Relaxed point defects in Zr3TiO8 (I-42m)

Each is one defect in a periodic cell, named by the atoms that it adds and removes. Nearby atoms may have rearranged, and its site needn't be the most stable one. Unless it was free, the lattice is the bulk crystal's, which may come from another functional.

One interstitial N atom (NO40Ti5Zr15, charge -3), loosely relaxed in r2SCAN:
61
Lattice="7.5622 2.5207 -5.2308 -2.5207 7.5622 -5.2308 7.5622 2.5207 5.2308" pbc="T T T"
O 4.333 9.135 -8.836
Zr 7.529 10.012 -7.882
Zr 4.81 7.399 -7.817
O 6.432 8.569 -6.974
O 6.221 6.056 -6.196
O 3.858 8.82 -6.22
O 8.97 8.957 -6.063
Zr 7.492 7.533 -5.302
Ti 4.99 5.05 -5.2
Zr 2.511 7.561 -5.16
Ti 10.08 10.079 -5.017
O -0.895 6.281 -4.444
O 5.932 8.847 -4.447
O 6.231 3.908 -4.32
O 8.896 6.176 -4.315
O 11.32 8.789 -4.328
O 3.892 6.188 -4.193
O 8.69 3.634 -3.626
O 6.425 6.447 -3.627
O 8.255 8.503 -3.599
O 3.614 3.607 -3.488
O 1.532 6.526 -3.515
O 11.519 6.478 -3.487
O 3.504 8.601 -3.524
N 10.078 10.075 -2.907
Zr 5.125 2.281 -2.761
Zr 9.988 7.79 -2.767
Zr 7.557 5.041 -2.66
Zr 5.062 7.633 -2.654
Zr 7.783 10.238 -2.585
Zr 2.612 5.057 -2.524
O 6.096 3.839 -1.677
O 0.987 4.063 -1.732
O 9.038 6.224 -1.682
O 6.166 9.07 -1.742
O 11.03 3.933 -1.642
O 4.098 6.136 -1.649
O 3.772 1.485 -1.372
O 11.349 8.58 -1.378
O 1.333 1.499 -0.962
O 8.624 3.71 -1.003
O 6.508 6.356 -1.002
O 8.739 8.809 -0.987
O 3.457 3.918 -0.788
O 11.671 6.15 -0.786
O 3.636 8.672 -0.84
Ti 7.49 2.525 -0.128
Ti 7.624 7.552 -0.117
Ti 2.562 2.505 0.032
Zr 5.092 4.984 -0.032
Zr 10.029 5.093 -0.03
O 6.43 3.61 0.912
O 11.367 3.813 0.906
O 8.704 6.479 0.914
O 3.659 1.371 1.043
O 9.023 3.988 1.623
O 6.107 6.104 1.616
Zr 7.56 5.038 2.609
Zr 4.941 2.497 2.709
O 6.57 3.49 3.494
Zr 7.624 2.546 5.161

One interstitial N atom (NO40Ti5Zr15, charge +1), loosely relaxed in r2SCAN:
61
Lattice="7.5622 2.5207 -5.2308 -2.5207 7.5622 -5.2308 7.5622 2.5207 5.2308" pbc="T T T"
O 3.963 8.893 -8.9
Zr 7.509 10.108 -7.876
Zr 5.1 7.482 -7.809
O 6.617 8.534 -6.853
O 1.52 8.582 -6.878
O 3.549 6.528 -6.814
O 6.082 6.067 -6.205
O 3.97 8.97 -6.239
O 8.803 9.651 -6.007
N 9.184 8.606 -5.336
Zr 7.379 7.335 -5.173
Zr 2.503 7.554 -5.205
Ti 5.058 10.038 -5.202
Ti 4.982 4.962 -5.115
Ti 10.386 10.238 -4.969
O 6.172 3.816 -4.295
O -1.079 6.185 -4.266
O 6.168 8.879 -4.257
O 8.875 6.095 -4.215
O 3.89 6.168 -4.206
O 9.035 11.316 -4.218
O 11.439 8.933 -4.093
O 3.693 3.64 -3.689
O 8.557 3.55 -3.608
O 6.398 6.39 -3.57
O 3.581 8.633 -3.629
O 8.678 8.657 -3.6
O 1.51 6.533 -3.439
Zr 2.58 4.957 -2.657
Zr 5.078 2.487 -2.625
Zr 7.588 5.018 -2.575
Zr 4.983 7.553 -2.574
Zr 7.565 10.112 -2.574
Zr 10.158 7.531 -2.548
O 11.008 4.184 -1.789
O 6.06 4.018 -1.665
O 6.099 9.034 -1.66
O 1.045 4.008 -1.622
O 8.987 6.139 -1.586
O 3.884 6.134 -1.538
O 1.451 1.404 -0.99
O 3.64 3.616 -1.035
O 8.666 3.615 -0.98
O 6.401 6.457 -0.96
O 11.482 6.489 -1.017
O 3.681 8.718 -1.017
O 8.658 8.685 -0.92
Ti 2.532 2.564 0.019
Zr 5.068 5.027 -0.002
Zr 10.104 5.018 -0.039
Ti 7.567 7.509 0.038
Zr 5.101 10.098 -0.04
O 3.606 1.354 0.905
O 6.432 3.629 0.946
O 8.794 6.451 0.979
O 3.928 3.931 1.558
O 9.058 3.956 1.595
O 6.256 6.118 1.611
Zr 5.059 2.533 2.579
Zr 7.621 5.014 2.607
O 6.558 3.551 3.555

One interstitial N atom (NO40Ti5Zr15, charge +3), loosely relaxed in r2SCAN:
61
Lattice="7.5622 2.5207 -5.2308 -2.5207 7.5622 -5.2308 7.5622 2.5207 5.2308" pbc="T T T"
O 4.058 9.083 -8.86
Zr 5.013 7.504 -7.9
Zr 7.891 9.873 -7.947
O 6.603 8.564 -6.989
O 1.368 8.603 -6.843
O 6.153 6.165 -6.323
O 3.811 8.816 -6.277
O 9.025 8.932 -6.337
Zr 2.47 7.427 -5.389
Ti 5.112 5.02 -5.28
Zr 7.561 7.572 -5.337
Ti 10.052 10.056 -5.236
Ti 4.673 9.824 -4.993
O -0.953 6.347 -4.369
O 4.084 6.284 -4.416
O 11.309 9.032 -4.359
O 6.186 9.071 -4.37
O 6.428 4.102 -4.311
O 8.88 6.043 -4.19
O 9.029 11.232 -4.23
O 8.689 8.637 -3.767
O 3.801 3.654 -3.714
O 1.698 6.376 -3.72
O 6.484 6.741 -3.696
O 3.565 8.769 -3.736
O 8.55 3.475 -2.763
Zr 7.356 5.333 -2.679
Zr 4.914 7.584 -2.664
Zr 7.546 10.014 -2.681
Zr 5.04 2.419 -2.584
Zr 2.589 4.863 -2.593
Zr 9.982 7.465 -2.646
O 11.071 8.965 -1.766
O 5.983 9.09 -1.765
O 6.097 4.001 -1.665
O 4.032 6.027 -1.731
N 8.111 3.05 -1.598
O 1.104 3.918 -1.573
O 11.06 3.937 -1.581
O 8.982 6.02 -1.58
O 6.415 6.502 -1.079
O 3.581 8.631 -1.058
O 8.618 8.601 -1.088
O 3.673 3.599 -1.044
O 11.487 6.427 -1.042
O 1.308 1.372 -0.722
O 8.593 3.65 -0.589
Zr 4.974 10.01 -0.105
Ti 2.525 2.515 0.002
Zr 5.041 5.066 -0.043
Ti 7.568 7.499 0.025
Zr 10.194 5.124 0.063
O 3.507 1.285 1.024
O 6.41 3.742 1.005
O 8.784 6.456 0.997
O 3.893 3.952 1.524
O 6.222 6.224 1.494
O 9.164 4.114 1.808
Zr 4.903 2.571 2.645
Zr 7.531 5.032 2.613
O 6.434 3.567 3.582

One interstitial N atom (NO40Ti5Zr15, charge -2, atomic moments summing to 0.8 μB), loosely relaxed in r2SCAN:
61
Lattice="7.5622 2.5207 -5.2308 -2.5207 7.5622 -5.2308 7.5622 2.5207 5.2308" pbc="T T T"
O 4.387 9.191 -8.773
Zr 7.529 10.034 -7.892
Zr 4.882 7.426 -7.776
O 6.47 8.566 -6.969
O 3.773 6.118 -6.593
O 6.208 6.081 -6.209
O 3.872 8.846 -6.211
O 8.948 8.939 -6.072
Zr 7.498 7.535 -5.291
Ti 4.985 5.056 -5.208
Zr 2.524 7.554 -5.144
Ti 10.033 10.108 -5.082
O -0.883 6.298 -4.448
O 5.947 8.846 -4.431
O 6.212 3.899 -4.318
O 8.929 6.193 -4.299
O 11.262 8.842 -4.296
O 3.905 6.175 -4.168
O 8.72 3.681 -3.666
O 6.432 6.432 -3.637
O 8.252 8.493 -3.572
O 3.611 3.597 -3.499
O 1.534 6.53 -3.516
O 11.532 6.523 -3.479
O 3.511 8.588 -3.503
N 10.172 10.039 -2.997
Zr 5.162 2.35 -2.759
Zr 7.558 5.039 -2.654
Zr 9.977 7.754 -2.728
Zr 5.056 7.581 -2.643
Zr 7.662 10.206 -2.599
Zr 2.597 5.041 -2.528
O 6.078 3.891 -1.675
O 1.003 4.028 -1.706
O 9.02 6.199 -1.664
O 6.119 9.068 -1.741
O 11.071 3.917 -1.633
O 4.042 6.139 -1.605
O 3.859 1.318 -1.483
O 1.386 1.457 -1.009
O 8.632 3.683 -1.029
O 6.473 6.392 -1.007
O 8.746 8.781 -1.005
O 3.499 3.83 -0.815
O 11.638 6.179 -0.805
O 3.627 8.703 -0.811
Ti 7.503 2.534 -0.095
Ti 7.622 7.548 -0.11
Ti 2.53 2.499 0.034
Zr 5.056 4.997 -0.011
Zr 10.033 5.083 -0.027
O 6.394 3.608 0.915
O 11.341 3.788 0.941
O 8.703 6.47 0.928
O 3.684 1.403 1.007
O 8.964 3.955 1.586
O 6.1 6.124 1.606
Zr 7.542 5.05 2.595
Zr 4.958 2.517 2.696
O 6.568 3.516 3.51
Zr 7.624 2.55 5.174

One interstitial N atom (NO40Ti5Zr15, atomic moments summing to 0.8 μB), loosely relaxed in r2SCAN:
61
Lattice="7.5622 2.5207 -5.2308 -2.5207 7.5622 -5.2308 7.5622 2.5207 5.2308" pbc="T T T"
O 3.924 8.92 -8.879
Zr 7.491 10.134 -7.851
Zr 5.06 7.485 -7.818
O 3.519 6.524 -6.856
O 6.588 8.519 -6.913
O 1.475 8.599 -6.827
O 6.12 6.126 -6.201
O 3.951 8.931 -6.221
N 9.551 8.629 -5.902
O 8.564 9.543 -5.882
Ti 5.023 5.011 -5.18
Zr 2.502 7.547 -5.197
Zr 7.525 7.507 -5.2
Ti 5.027 10.065 -5.228
Ti 10.248 10.23 -4.968
O 6.165 3.872 -4.262
O -1.114 6.201 -4.267
O 3.912 6.193 -4.279
O 6.147 8.92 -4.28
O 8.96 6.135 -4.236
O 11.398 8.949 -4.167
O 8.967 11.329 -4.136
O 3.665 3.622 -3.641
O 8.546 3.569 -3.6
O 6.5 6.479 -3.625
O 3.566 8.64 -3.618
O 8.619 8.588 -3.502
O 1.527 6.568 -3.381
Zr 5.038 2.502 -2.594
Zr 2.554 4.97 -2.623
Zr 7.555 5.052 -2.588
Zr 10.112 7.522 -2.583
Zr 5.022 7.553 -2.648
Zr 7.566 10.078 -2.577
O 11.045 4.141 -1.711
O 4.155 5.978 -1.726
O 6.058 9.026 -1.656
O 1.05 3.923 -1.611
O 6.144 3.947 -1.612
O 9.016 6.097 -1.602
O 1.408 1.36 -0.961
O 3.665 3.608 -0.991
O 8.705 3.593 -0.963
O 6.486 6.424 -0.976
O 11.471 6.484 -0.978
O 3.618 8.647 -0.993
O 8.645 8.694 -0.838
Ti 2.516 2.527 -0.011
Zr 5.081 5.033 -0.007
Zr 10.099 5.044 0.011
Zr 5.051 10.078 -0.008
Ti 7.547 7.516 0.067
O 3.593 1.37 0.956
O 6.446 3.64 0.976
O 8.787 6.478 0.997
O 3.987 3.97 1.604
O 9.03 3.973 1.635
O 6.237 6.13 1.599
Zr 5.026 2.522 2.602
Zr 7.573 4.996 2.634
O 6.505 3.544 3.605

One interstitial N atom (NO40Ti5Zr15, charge +2, atomic moments summing to 0.8 μB), loosely relaxed in r2SCAN:
61
Lattice="7.5622 2.5207 -5.2308 -2.5207 7.5622 -5.2308 7.5622 2.5207 5.2308" pbc="T T T"
O 4.009 9 -8.95
Zr 7.832 9.852 -7.955
Zr 5.027 7.512 -7.929
O 6.727 8.303 -7.12
O 1.446 8.638 -6.89
O 6.184 6.067 -6.254
O 3.917 8.882 -6.341
O 9.002 8.928 -6.328
Zr 2.514 7.506 -5.377
Zr 7.555 7.528 -5.321
Ti 5.101 4.976 -5.224
Ti 10.027 10.045 -5.223
Ti 4.761 9.938 -5.071
O 6.251 9.13 -4.461
O -0.977 6.305 -4.406
O 4.107 6.316 -4.429
O 11.251 8.972 -4.354
O 6.39 4.016 -4.253
O 8.979 11.244 -4.275
O 8.868 6.01 -4.158
O 8.681 8.648 -3.753
O 3.595 8.779 -3.796
O 3.771 3.682 -3.71
O 1.728 6.419 -3.709
O 6.505 6.718 -3.643
O 8.475 3.429 -2.755
Zr 10.022 7.543 -2.669
Zr 4.883 7.557 -2.705
Zr 7.559 10.053 -2.671
Zr 5.098 2.476 -2.631
Zr 2.542 4.865 -2.565
Zr 7.393 5.302 -2.571
O 5.973 9.068 -1.818
O 4.019 6.017 -1.741
O 11.094 9 -1.748
O 6.05 3.991 -1.628
O 10.98 3.966 -1.622
N 8.495 3.027 -1.465
O 1.137 3.836 -1.512
O 8.967 6.213 -1.549
O 3.537 8.597 -1.106
O 8.615 8.716 -1.07
O 3.645 3.606 -1.026
O 11.5 6.417 -1.029
O 6.406 6.478 -1.031
O 1.343 1.294 -0.711
O 8.363 4.031 -0.596
Zr 4.971 9.965 -0.14
Ti 2.499 2.525 0.003
Zr 5.027 5.032 -0.036
Ti 7.618 7.517 -0.038
Zr 10.165 5.133 0.067
O 3.532 1.292 0.999
O 8.75 6.485 1.034
O 6.354 3.709 1.057
O 3.867 3.933 1.536
O 6.149 6.139 1.532
O 9.142 4.136 1.842
Zr 4.897 2.536 2.612
Zr 7.481 5.015 2.642
O 6.432 3.516 3.599

One interstitial N atom (NO96Ti12Zr36, charge -1), relaxed in r2SCAN:
145
Lattice="7.5622 7.5622 5.2308 7.5622 -7.5622 -5.2308 -5.0415 5.0415 -10.4616" pbc="T T T"
O 3.6 -1.457 -14.084
Zr 2.577 0.02 -13.066
O 4.09 0.996 -12.166
O 3.996 -3.978 -12.094
O 1.207 -1.126 -12.061
O -0.891 0.983 -12.14
O 3.785 -1.401 -11.437
O 1.534 1.368 -11.419
O -1.428 3.605 -11.415
O 8.618 3.571 -11.42
N 7.046 1.036 -11.212
O 5.979 2.023 -11.17
Ti 2.567 -2.504 -10.57
Zr 5.038 -5.025 -10.475
Zr 0.128 -0.014 -10.456
Zr 5.212 0.078 -10.465
Ti 2.566 2.515 -10.393
Zr -0.027 5.005 -10.445
Zr 10.04 4.996 -10.444
Ti -2.463 2.519 -10.319
Ti 7.642 2.569 -10.189
O 3.632 -3.608 -9.52
O 1.535 -1.414 -9.481
O 6.565 -1.384 -9.46
O -1.226 1.394 -9.503
O 3.745 1.427 -9.454
O 1.333 3.58 -9.518
O 8.678 6.378 -9.471
O -1.38 6.453 -9.465
O 8.945 1.399 -9.426
O 6.445 3.874 -9.438
O 3.633 6.498 -9.429
O 6.052 -4.013 -8.813
O 4.149 -0.973 -8.807
O 1.164 1.044 -8.815
O 6.263 1.185 -8.753
O -1.117 3.932 -8.839
O 8.954 3.896 -8.825
O 3.965 4.006 -8.815
O 1.066 6.003 -8.818
O 6.131 6.247 -8.812
Zr 2.608 -0.034 -7.857
Zr 0.033 2.492 -7.858
Zr 0.098 7.574 -7.863
Zr 5.039 -2.528 -7.846
Zr 7.617 -0.056 -7.821
Zr 5.019 2.535 -7.817
Zr 10.11 2.465 -7.836
Zr -2.509 5.067 -7.82
Zr 2.559 5.09 -7.791
Zr 7.535 5.072 -7.836
Zr 5.056 7.669 -7.811
O 1.804 8.445 -7.001
O 3.478 -3.47 -6.921
O 6.515 -1.492 -6.861
O 1.489 3.593 -6.886
O 6.519 3.561 -6.854
O -1.318 6.393 -6.854
O 1.434 -1.394 -6.85
O 8.654 1.406 -6.801
O 3.576 1.467 -6.835
O 3.777 6.419 -6.79
O 6.105 -3.944 -6.185
O 8.934 -1.155 -6.166
O 3.902 -1.089 -6.186
O 6.162 1.114 -6.157
O 11.206 1.132 -6.189
O 1.097 1.192 -6.182
O -1.099 3.867 -6.193
O 3.938 3.881 -6.166
O 8.968 3.868 -6.188
O 6.34 6.113 -6.167
O 1.278 6.152 -6.164
O 4.118 8.918 -6.136
Ti -0.023 0.034 -5.272
Ti 10.039 0.035 -5.253
Ti 0.02 5.073 -5.307
Ti 5.086 5.061 -5.283
Zr 2.492 -2.458 -5.229
Zr 7.513 -2.541 -5.222
Ti 5.012 0.035 -5.198
Zr 2.493 2.549 -5.214
Zr 7.55 2.526 -5.22
Zr 2.654 7.567 -5.197
O 8.963 -3.895 -4.284
O 3.917 -3.806 -4.288
O 6.082 -1.172 -4.279
O 11.132 -1.132 -4.298
O 6.139 3.911 -4.273
O 1.094 3.951 -4.283
O 3.853 11.202 -4.254
O 8.944 1.098 -4.201
O 3.886 1.152 -4.232
O 4.042 6.172 -4.232
O 6.483 -3.622 -3.603
O 8.496 -1.474 -3.571
O 3.526 -1.42 -3.575
O 6.467 1.446 -3.586
O 1.438 1.497 -3.577
O 11.541 1.504 -3.596
O 8.566 3.529 -3.557
O 6.631 6.525 -3.572
O 3.774 8.66 -3.579
O 3.524 3.557 -3.544
O 1.592 6.542 -3.541
Zr 5.023 -2.487 -2.653
Zr 10.044 -2.424 -2.634
Zr 2.461 0.019 -2.59
Zr 7.544 0.03 -2.571
Zr 12.58 0.014 -2.641
Zr -0.053 2.505 -2.602
Zr 5.005 2.497 -2.601
Zr 10.084 2.534 -2.602
Zr 2.499 5.011 -2.567
Zr 7.574 5.015 -2.578
Zr 5.114 7.484 -2.593
O 6.04 -1.021 -1.654
O 10.964 -0.779 -1.748
O 6.038 3.999 -1.661
O 14.031 1.02 -1.621
O 3.921 1.055 -1.596
O 0.991 3.977 -1.641
O 3.981 6.074 -1.623
O 6.117 8.997 -1.631
O 8.906 1.186 -1.545
O 1.34 1.378 -0.958
O 6.359 1.406 -0.956
O 8.65 -1.36 -0.945
O 11.412 1.54 -0.932
O 3.593 3.639 -0.888
O 8.623 3.738 -0.926
O 6.408 6.418 -0.947
Zr 10.078 0.067 0.042
Ti 2.477 2.462 0.028
Ti 7.565 2.49 -0.041
Zr 5.001 5.024 0.016
Ti 12.587 2.522 0.097
O 6.41 3.607 0.919
O 8.634 6.485 0.967
O 6.412 8.673 0.97
O 6.033 6.077 1.635
O 9.062 4.071 1.661
O 4.032 4.054 1.784
Zr 7.533 5.074 2.591
O 8.553 6.519 3.601
